Computed properties of Ag2CdVTe4 (I-42m)

Ag2CdVTe4 was built from Ag2CdSnTe4 (I-42m; itself a constructed crystal) by replacing Sn by V.

Structure relaxed by r2SCAN in our DFT code. Relaxed separately: the hybrid HSE06 (our DFT code), PBEsol (our DFT code) and the machine-learned potential PET-OMat-S.

Computing times, on virtual CPUs of a shared AMD EPYC server
Method | k-points | One run
r2SCAN (our DFT code) | 7×7×7 | 2.1 min on 2 CPUs
PBEsol (our DFT code) | 7×7×7 | 2.4 min on 1 CPU
revTPSS (VASP) | 7×7×7 | not given
TM (VASP) | 7×7×7 | not given
HSE03 (VASP) | 4×4×4 | not given
HSE06 (our DFT code) | 7×7×7 | 6.9 min on 16 CPUs
PET-OMat-S | n/a | under 1 s on 1 CPU
PBEsol+DMFT (w2dynamics) | 6×6×6 | not given
One run is the wall time to compute the 8-atom cell from scratch, at fixed geometry with those k-points, plus any analysis of its bands, orbitals and charges, which differs between methods. DMFT's k-points and times are for primitive cells, which can have fewer atoms, and one run covers its bands and all the iterations of its loop.

r2SCAN tends to overstate a metal's moments. HSE06 tends to make a metal's bands too wide and its moments too large, so a GGA is often nearer to measurement. The density of states is a broadened average over interpolated bands, and can be 20% or more from the value at the Fermi level itself. Bulk Ag2CdVTe4 was computed with parallel spins. At its relaxed geometry under PBEsol, the lower of two antiparallel starts ends within 15 meV per magnetic atom, so the true order is left open. That test may not hold for r2SCAN, which finds much larger moments.

{"space_group": "I-42m (No. 121)", "abc_angstrom": [6.34, 6.34, 12.689], "angles": [90, 90, 90], "sites": [["Ag", "4d", 0, 0.5, 0.25], ["Cd", "2a", 0, 0, 0], ["V", "2b", 0, 0, 0.5], ["Te", "8i", 0.2673, 0.2673, 0.1208]]}

Property | r2SCAN | HSE06 | PBEsol | PET-OMat-S
Formation energy (eV/atom) | −0.256 | −0.328 | −0.076 | −0.182
Spin moment per atom (μB) | 0.13 | 0.13 | 0.12 | n/a
Volume per atom (Å³) | 31.88 | 32.34 | 30.49 | 32.43
Bulk modulus (GPa) | n/a | n/a | 49 | 40
Density of states at E_F (states/eV per atom) | 0.40 | 0.29 | 0.38 | n/a
Shear modulus (GPa) | n/a | n/a | 9 | 9
Debye temperature from elasticity (K) | n/a | n/a | 134 | 132
Highest phonon at Γ (cm⁻¹) | 261 | n/a | 275 | 267

It has no band gap in r2SCAN, and the states at the Fermi level are mainly Te p and V d. It has none in HSE06 either. Dynamical mean-field theory (PBEsol+DMFT in w2dynamics; U = 4.9 eV and J = 0.64 eV on V d; a static U of 2 eV on Te p) describes the paramagnet at 600 K. Such results depend on U and J, and some true Mott insulators stay metals. The paramagnet is a metal whose quasiparticles are damped, so its mass enhancement is rough. It has a mass enhancement of 2.5 and unscreened d moments of up to 1.5 μB.

At 0 K, r2SCAN finds no imaginary vibration at the zone centre.